Relaxed structures: Pm-3m ZrIr3(110) on Pm-3m TiTc(110)

2 cells of ZrIr3(110) on 3 of TiTc(110), with [1-10] along [1-11]; the film is strained by −4.1% and −4.1% in the plane and +2.9% along its normal. The learned potential PET-MAD placed the film on the substrate, for up to three pairs of terminations. DFT then relaxed up to 6 Å on each side of the interface, with the rest of the substrate held and the rest of the film rigid, and the same atoms of each slab alone.

The interface (30 Ir, 18 Tc, 18 Ti and 10 Zr atoms), relaxed in r2SCAN+rVV10:
76
Lattice="3.088 4.3672 0 -6.1761 4.3672 0 0 0 40.32" pbc="T T F"
Tc -4.63 4.365 7.304
Tc -1.542 4.365 7.304
Tc 1.546 4.365 7.304
Ti 0.002 2.178 7.365
Ti -3.086 6.545 7.365
Ti 0.002 6.545 7.365
Tc -1.541 2.183 9.432
Tc -4.629 6.55 9.432
Tc -1.541 6.55 9.432
Ti -6.172 4.366 9.451
Ti -3.084 4.366 9.451
Ti 0.004 4.366 9.451
Ti -0.002 2.183 11.612
Tc -4.632 4.367 11.608
Tc -1.544 4.367 11.608
Tc 1.544 4.367 11.608
Ti -3.09 6.55 11.612
Ti -0.002 6.55 11.612
Tc -1.536 2.17 13.785
Tc 1.543 2.183 13.806
Ti 0.005 4.341 13.767
Ti -3.096 4.391 13.767
Ti 3.087 4.367 13.795
Tc -1.554 6.563 13.785
Ti 0 6.55 15.829
Tc -1.544 4.367 15.924
Ti 0.016 2.129 15.988
Tc 1.559 4.334 16.03
Tc -4.65 4.399 16.028
Ti -3.106 6.604 15.986
Ti -0.109 4.271 17.996
Ti -2.981 4.464 17.991
Tc -1.723 2.107 18.098
Tc -1.369 6.627 18.095
Ti 3.087 4.365 18.34
Tc -4.632 6.548 18.424
Ir -4.08 4.331 20.147
Ir 0.999 4.384 20.149
Ir -0.622 2.345 20.238
Ir -2.46 6.37 20.239
Ir -1.541 4.358 21.538
Zr 0.003 6.541 21.549
Ir -4.629 6.541 21.592
Zr -3.084 8.724 21.727
Ir -0.783 2.185 23.081
Ir -3.833 4.352 23.062
Ir 0.752 4.362 23.061
Ir -2.298 6.53 23.081
Zr -1.541 4.357 24.517
Zr -4.629 6.541 24.502
Ir 0.003 6.541 24.478
Ir -3.085 8.724 24.51
Ir -0.769 2.174 25.934
Ir -3.857 4.357 25.934
Ir 0.776 4.357 25.936
Ir -2.312 6.541 25.936
Ir -1.542 4.356 27.37
Ir -4.63 6.54 27.37
Zr 0.004 6.54 27.37
Zr -3.085 8.724 27.37
Ir -0.773 2.166 28.79
Ir -3.861 4.35 28.79
Ir 0.78 4.363 28.789
Ir -2.308 6.546 28.789
Zr -1.539 4.357 30.211
Zr -4.627 6.54 30.211
Ir 0.004 6.54 30.281
Ir -3.084 8.723 30.281
Ir -0.768 2.169 31.699
Ir -3.856 4.352 31.699
Ir 0.778 4.357 31.7
Ir -2.31 6.541 31.7
Ir -1.541 4.354 32.982
Ir -4.629 6.538 32.982
Zr 0.006 6.538 33.076
Zr -3.082 8.722 33.076

The strained slab of Pm-3m ZrIr3(110) alone (30 Ir and 10 Zr atoms), relaxed in r2SCAN+rVV10:
40
Lattice="3.088 4.3672 0 -6.1761 4.3672 0 0 0 25.92" pbc="T T F"
Ir -0.763 2.18 6.56
Ir 0.771 4.348 6.56
Ir -3.851 4.363 6.56
Ir -2.318 6.532 6.56
Ir -1.54 4.356 7.923
Ir -4.628 6.54 7.923
Zr 0.004 6.54 7.878
Zr -3.084 8.723 7.878
Ir -0.768 2.172 9.32
Ir -3.857 4.356 9.32
Ir 0.776 4.356 9.32
Ir -2.312 6.54 9.32
Ir 0.004 6.539 10.75
Ir -3.084 8.723 10.75
Zr -1.54 4.356 10.773
Zr -4.628 6.54 10.773
Ir -0.769 2.172 12.182
Ir -3.857 4.356 12.182
Ir 0.776 4.356 12.184
Ir -2.312 6.539 12.184
Ir -1.542 4.355 13.617
Ir -4.63 6.538 13.617
Zr 0.004 6.539 13.617
Zr -3.084 8.723 13.617
Ir -0.772 2.165 15.037
Ir -3.861 4.348 15.037
Ir 0.781 4.362 15.036
Ir -2.308 6.545 15.036
Zr -1.539 4.355 16.459
Zr -4.627 6.539 16.459
Ir 0.004 6.538 16.528
Ir -3.084 8.722 16.528
Ir -0.768 2.167 17.946
Ir -3.856 4.351 17.946
Ir 0.779 4.356 17.947
Ir -2.309 6.539 17.947
Ir -1.541 4.353 19.229
Ir -4.629 6.536 19.229
Zr 0.007 6.537 19.323
Zr -3.081 8.72 19.323

The interface (30 Ir, 18 Tc, 18 Ti and 10 Zr atoms), relaxed in r2SCAN+rVV10:
76
Lattice="3.088 4.3672 0 -6.1761 4.3672 0 0 0 40.32" pbc="T T F"
Tc -4.63 4.365 7.239
Tc -1.542 4.365 7.239
Tc 1.546 4.365 7.239
Ti 0.002 2.178 7.3
Ti -3.086 6.545 7.3
Ti 0.002 6.545 7.3
Tc -1.541 2.183 9.367
Ti -6.172 4.366 9.386
Ti -3.084 4.366 9.386
Ti 0.004 4.366 9.386
Tc -4.629 6.55 9.367
Tc -1.541 6.55 9.367
Ti -0.002 2.183 11.546
Tc -4.632 4.367 11.543
Tc -1.544 4.367 11.543
Tc 1.544 4.367 11.543
Ti -3.09 6.55 11.546
Ti -0.002 6.55 11.546
Tc -1.561 2.195 13.717
Ti -3.103 4.374 13.72
Ti -0.015 4.385 13.695
Tc -4.633 6.538 13.712
Tc -1.555 6.558 13.739
Ti -3.091 8.714 13.713
Ti -0.018 2.189 15.804
Ti -3.123 2.236 15.889
Tc 1.533 4.35 15.858
Tc -1.591 4.418 15.935
Ti -3.103 6.494 15.93
Tc -4.641 4.346 15.964
Tc -1.408 2.23 17.918
Ti 2.986 4.298 17.869
Ti 0.013 4.497 17.937
Tc 1.369 2.143 18.149
Ti -3.072 4.349 18.231
Tc -1.544 6.552 18.352
Ir -0.631 4.152 20.285
Ir -3.736 6.518 20.303
Zr -2.197 1.996 20.391
Zr -5.274 4.33 20.502
Ir -2.951 4.269 21.712
Ir -1.422 6.404 21.661
Ir 1.654 4.225 21.834
Ir 0.129 2.096 21.855
Ir -2.217 2.084 23.209
Ir -5.261 4.224 23.219
Zr -0.671 4.271 23.275
Zr -3.717 6.408 23.271
Ir 0.119 2.062 24.673
Ir -2.972 4.24 24.692
Ir 1.666 4.246 24.667
Ir -1.423 6.434 24.696
Zr -2.195 2.064 26.106
Zr -5.283 4.247 26.106
Ir -0.653 4.247 26.106
Ir -3.741 6.43 26.106
Ir 0.121 2.064 27.543
Ir -2.967 4.248 27.543
Ir 1.665 4.248 27.541
Ir -1.423 6.432 27.541
Ir -2.194 2.063 28.954
Ir -5.282 4.247 28.954
Zr -0.65 4.249 28.956
Zr -3.738 6.433 28.956
Ir 0.121 2.062 30.386
Ir -2.967 4.245 30.386
Ir 1.667 4.249 30.388
Ir -1.421 6.432 30.388
Zr -2.191 2.065 31.813
Zr -5.279 4.248 31.813
Ir -0.648 4.247 31.832
Ir -3.736 6.431 31.832
Ir 0.133 2.076 33.125
Ir 1.659 4.232 33.126
Ir -2.955 4.26 33.125
Ir -1.429 6.415 33.126

The strained slab of Pm-3m ZrIr3(110) alone (30 Ir and 10 Zr atoms), relaxed in r2SCAN+rVV10:
40
Lattice="3.088 4.3672 0 -6.1761 4.3672 0 0 0 25.92" pbc="T T F"
Zr -2.241 2.079 6.595
Zr -5.329 4.262 6.595
Ir -0.697 4.262 6.678
Ir -3.785 6.446 6.678
Ir 0.081 2.087 7.935
Ir -3.007 4.271 7.935
Ir 1.613 4.254 7.936
Ir -1.475 6.437 7.936
Ir -2.241 2.079 9.354
Ir -5.329 4.262 9.354
Zr -0.697 4.262 9.492
Zr -3.785 6.446 9.492
Ir 0.071 2.073 10.882
Ir -3.017 4.256 10.882
Ir 1.624 4.268 10.882
Ir -1.464 6.452 10.882
Zr -2.24 2.079 12.305
Zr -5.328 4.263 12.305
Ir -0.698 4.262 12.305
Ir -3.786 6.446 12.305
Ir 0.076 2.079 13.741
Ir -3.012 4.263 13.741
Ir 1.62 4.263 13.739
Ir -1.468 6.447 13.739
Ir -2.239 2.078 15.152
Ir -5.327 4.262 15.152
Zr -0.695 4.265 15.154
Zr -3.783 6.448 15.154
Ir 0.076 2.077 16.584
Ir -3.012 4.261 16.584
Ir 1.622 4.264 16.586
Ir -1.466 6.447 16.586
Zr -2.236 2.08 18.012
Zr -5.324 4.263 18.012
Ir -0.693 4.263 18.03
Ir -3.781 6.446 18.03
Ir 0.088 2.091 19.323
Ir 1.614 4.247 19.325
Ir -3 4.275 19.323
Ir -1.474 6.431 19.325
